Relaxed surfaces of ZrSc5N4 (C2/m)

Miller indices refer to the conventional cell with roughly a = 13.9 Å, b = 3.2 Å, c = 6.5 Å, beta = 103.5°. A slab's termination, or an adsorbate's site, needn't be the most stable one. Unless it was free, the lattice is the bulk crystal's, which may come from another functional.

A (11-2) slab (20 N, 25 Sc and 5 Zr atoms), relaxed in r2SCAN:
50
Lattice="7.1253 0 0 2.9445 8.6546 0 0 0 24.2988" pbc="T T F"
Sc 3.507 3.774 7.47
N 8.586 4.302 7.505
Sc 6.553 5.137 7.488
Sc 5.049 0.551 7.635
N 4.363 5.715 7.627
N 7.179 7.195 7.602
N 10.054 8.636 7.605
Zr 0.732 2.141 7.75
Sc 9.313 6.477 7.711
Sc 4.997 7.799 7.664
N 4.947 0.7 9.817
N 7.829 2.107 9.846
Sc 4.288 5.797 9.815
N 9.317 6.451 9.835
Sc 7.212 7.231 9.806
Sc 2.821 1.317 9.917
Sc 5.723 2.75 9.922
Zr 8.583 4.295 9.901
N 5.073 7.856 9.859
Sc 10.042 8.588 9.896
Sc 5.003 0.725 12.059
Sc 7.826 2.089 12.149
N 5.665 2.837 12.133
Zr 9.298 6.417 12.149
Sc 4.999 7.96 12.062
N 10.049 8.605 12.122
N 2.862 1.342 12.166
Sc 3.524 3.454 12.24
N 8.548 4.228 12.176
Sc 6.473 4.873 12.237
Sc 2.803 1.428 14.377
Sc 5.705 2.862 14.382
Sc 8.555 4.245 14.403
N 6.398 4.978 14.44
Zr 10.014 8.538 14.397
N 7.823 2.071 14.453
N 3.58 3.479 14.482
Sc 4.259 5.603 14.493
N 9.28 6.383 14.464
Sc 7.183 7.036 14.484
Zr 7.794 2.038 16.549
Sc 6.475 5.034 16.635
Sc 9.284 6.356 16.588
Sc 3.477 3.628 16.664
N 8.542 4.197 16.694
N 4.292 5.638 16.697
N 7.108 7.118 16.671
Sc 5.02 0.405 16.828
Sc 4.918 7.697 16.811
N 10.011 8.531 16.794

A (100) slab (8 N, 10 Sc and 2 Zr atoms), relaxed in r2SCAN:
20
Lattice="3.2128 0 0 0 6.5026 0 0 0 26.3029" pbc="T T F"
N 0 6.477 7.541
Sc 1.606 1.458 7.624
Sc 1.606 4.987 7.616
Zr 0 3.235 9.746
N 1.606 1.573 9.77
N 1.606 4.868 9.764
Sc 0 6.464 9.797
Sc 1.606 1.487 11.957
Sc 1.606 4.949 12.016
N 0 6.493 12.056
N 1.606 4.819 14.247
Sc 0 3.323 14.346
Sc 0 6.364 14.287
N 0 3.237 16.532
Sc 1.606 4.849 16.506
N 0 6.445 16.539
Zr 1.606 1.574 16.557
Sc 0 3.352 18.678
Sc 0 6.325 18.687
N 1.606 4.835 18.762

A (001) slab (16 N, 20 Sc and 4 Zr atoms), relaxed in r2SCAN:
40
Lattice="6.4255 0 0 1.6064 6.9419 0 0 0 27.6375" pbc="T T F"
Zr 1.622 6.927 7.806
Sc 1.545 2.556 8.647
Sc 4.866 2.518 8.666
N 1.514 0.399 9.093
N 4.921 0.395 9.092
Sc 3.205 5.176 9.721
Sc 6.434 5.196 9.738
N 3.21 2.944 10.036
N 6.428 2.982 10.085
Sc 3.208 0.777 10.635
Sc 6.429 0.792 10.753
N 1.608 5.488 11.235
N 4.817 5.511 11.184
Sc 1.615 3.299 11.588
Sc 4.811 3.303 11.587
N 1.61 1.143 12.235
N 4.817 1.147 12.234
Sc 3.225 5.927 12.645
Sc 6.414 5.933 12.644
Zr 3.214 1.535 13.799
Zr 6.425 1.536 13.838
Sc 1.594 4.086 14.992
Sc 4.83 4.08 14.993
N 1.603 1.928 15.402
N 4.822 1.924 15.403
Sc 3.204 6.713 16.05
Sc 6.433 6.709 16.051
N 3.211 4.525 16.402
N 6.427 4.502 16.453
Sc 3.209 2.279 16.885
Sc 6.431 2.294 17.002
N 3.21 0.088 17.552
N 6.428 0.126 17.602
Sc 1.614 4.836 17.916
Sc 4.811 4.817 17.9
N 1.699 2.671 18.544
N 4.717 2.675 18.545
Sc 1.668 0.514 18.991
Sc 4.772 0.553 18.972
Zr 3.198 3.085 19.831

A (11-3) slab (24 N, 30 Sc and 6 Zr atoms), relaxed in r2SCAN with the first 23 atoms held:
60
Lattice="7.1253 0 0 -3.4565 11.0327 0 0 0 25.3598" pbc="T T F"
N 2.191 7.254 10.627
Sc 4.273 6.623 10.689
Zr 1.449 5.132 11.085
N 0.706 3.009 11.544
Sc 5.749 3.641 11.482
N 4.949 1.625 11.811
Sc 2.803 2.257 11.774
Sc -0.024 0.898 11.982
N 2.129 0.171 12.152
Sc 0.819 10.572 12.189
N 2.915 9.82 12.419
Sc -2.128 9.188 12.482
Zr 2.173 7.698 12.878
N 1.431 5.575 13.337
Sc -0.652 6.207 13.274
N 5.673 4.191 13.604
Sc 3.527 4.823 13.567
Sc 0.701 3.464 13.774
N 2.854 2.737 13.945
Sc 5 2.106 13.982
N -0.029 1.353 14.212
Sc 2.053 0.722 14.274
Zr 2.897 10.263 14.671
Zr 3.663 10.814 7.682
Sc 0.803 9.51 7.919
N 2.92 8.919 7.985
Sc -2.093 8.073 8.234
N 0.048 7.521 8.275
Sc 2.17 6.831 8.531
Sc -0.571 5.453 8.586
N 4.367 6.057 8.596
Sc 3.515 4.126 8.814
N 1.469 4.67 8.759
Zr 0.75 2.646 9.409
Sc 5.006 1.116 9.628
N -0.005 0.459 9.657
N 0.754 10.106 9.99
Sc -1.373 10.716 9.968
Sc 2.903 9.352 10.248
Sc 0.084 8.005 10.434
N -2.056 8.621 10.369
Sc 0.06 8.799 15.017
N 2.171 8.157 15.122
Sc 4.279 7.367 15.358
N -0.707 6.729 15.463
Sc 1.421 6.018 15.569
Sc -1.376 4.628 15.831
N 3.546 5.285 15.83
N 0.683 3.823 15.97
Sc 2.745 3.264 16.081
Zr -0.061 1.769 16.309
Sc 4.287 0.273 16.893
N 2.89 10.773 16.98
N -0.03 9.362 17.134
Sc 2.173 8.648 17.193
Sc -2.185 9.936 17.165
N 4.304 7.907 17.482
Sc -0.558 7.311 17.561
N 1.486 6.717 17.698
Sc 3.378 6.032 17.883

A (112) slab (20 N, 25 Sc and 5 Zr atoms), relaxed in r2SCAN:
50
Lattice="7.1253 0 0 0.0472 9.1416 0 0 0 25.2354" pbc="T T F"
Sc 3.892 7.038 7.442
Sc 3.765 2.083 7.641
N 3.788 9.101 7.63
N 5.78 6.839 8.226
N 5.701 2.234 8.336
Zr 5.705 4.527 8.49
Sc 5.741 9.115 8.473
Sc 0.632 6.94 8.899
Sc 0.599 2.117 9.109
N 0.697 9.06 9.163
Sc 2.811 0 9.57
N 2.78 2.239 9.57
Sc 2.827 4.463 9.701
N 4.942 4.5 10.426
Sc 4.921 2.209 10.499
Zr 4.972 6.795 10.52
N 4.978 9.073 10.466
Sc 7.026 0.002 11.16
N 7.098 2.197 11.205
Sc 7.058 4.424 11.254
Sc 2.124 2.301 11.785
N 2.056 4.502 11.836
Sc 2.113 6.673 11.978
N 4.208 2.221 12.585
Sc 4.204 4.477 12.618
Zr 4.228 9.048 12.618
N 4.201 6.733 12.651
Sc 6.296 2.281 13.258
N 6.352 4.452 13.4
Sc 6.285 6.653 13.451
Sc 1.351 4.53 13.982
N 1.311 6.756 14.031
Sc 1.383 8.952 14.075
Zr 3.437 2.159 14.715
Sc 3.488 6.745 14.737
N 3.467 4.454 14.809
N 3.478 9.022 14.77
Sc 5.582 4.491 15.534
N 5.629 6.715 15.665
Sc 5.598 8.954 15.665
Sc 0.684 6.837 16.127
N 0.633 9.036 16.073
Sc 0.652 2.014 16.337
Zr 2.704 4.427 16.745
Sc 2.715 8.98 16.762
N 2.708 6.719 16.899
N 2.629 2.115 17.009
Sc 4.644 6.871 17.595
N 4.668 8.995 17.605
Sc 4.517 1.916 17.793

A (201) slab (12 N, 15 Sc and 3 Zr atoms), relaxed in r2SCAN with the first 10 atoms held:
30
Lattice="3.2128 0 0 1.6064 10.5731 0 0 0 26.6946" pbc="T T F"
Sc 1.606 9.924 11.649
N 3.213 3.185 11.929
Sc 3.213 7.18 12.406
N 1.606 0.506 12.664
Zr 1.606 4.449 12.972
N 1.606 8.392 13.279
Sc 3.213 1.718 13.537
N 3.213 5.713 14.015
Sc 3.213 9.547 14.295
Sc 1.606 6.952 15.046
Sc 1.606 4.77 7.54
Sc 3.213 2.14 8.217
N 1.606 8.923 8.195
N 3.213 5.91 8.473
Zr 3.213 10.013 8.766
N 1.606 3.376 9.141
Sc 1.606 7.213 9.185
N 3.213 0.756 9.897
Sc 3.213 4.533 10.156
Sc 1.606 1.945 10.882
Sc 3.213 4.359 15.817
N 3.213 8.195 16.089
Sc 1.606 1.645 16.48
N 1.606 5.508 16.822
Zr 1.606 9.482 17.149
N 3.213 2.813 17.453
Sc 3.213 6.754 17.7
N 1.606 0.144 18.128
Sc 1.606 3.991 18.441
Sc 3.213 1.288 19.041

A (001) slab (8 N, 10 Sc and 2 Zr atoms), relaxed in r2SCAN with the first 7 atoms held:
20
Lattice="3.2128 0 0 1.6064 6.9419 0 0 0 26.4588" pbc="T T F"
N 1.606 5.5 11.216
Sc 1.606 3.297 11.608
N 1.606 1.145 12.227
Sc 3.213 5.95 12.64
Zr 3.213 1.535 13.819
Sc 1.606 4.063 14.997
N 1.606 1.926 15.41
Zr 1.606 6.865 7.727
Sc 1.606 2.545 8.579
N 1.606 0.394 9.111
Sc 3.213 5.173 9.731
N 3.213 2.992 10.067
Sc 3.213 0.789 10.65
Sc 3.213 6.681 16.101
N 3.213 4.516 16.493
Sc 3.213 2.307 16.954
N 3.213 0.13 17.619
Sc 1.606 4.698 18.047
N 1.606 2.637 18.369
Sc 1.606 0.727 18.948
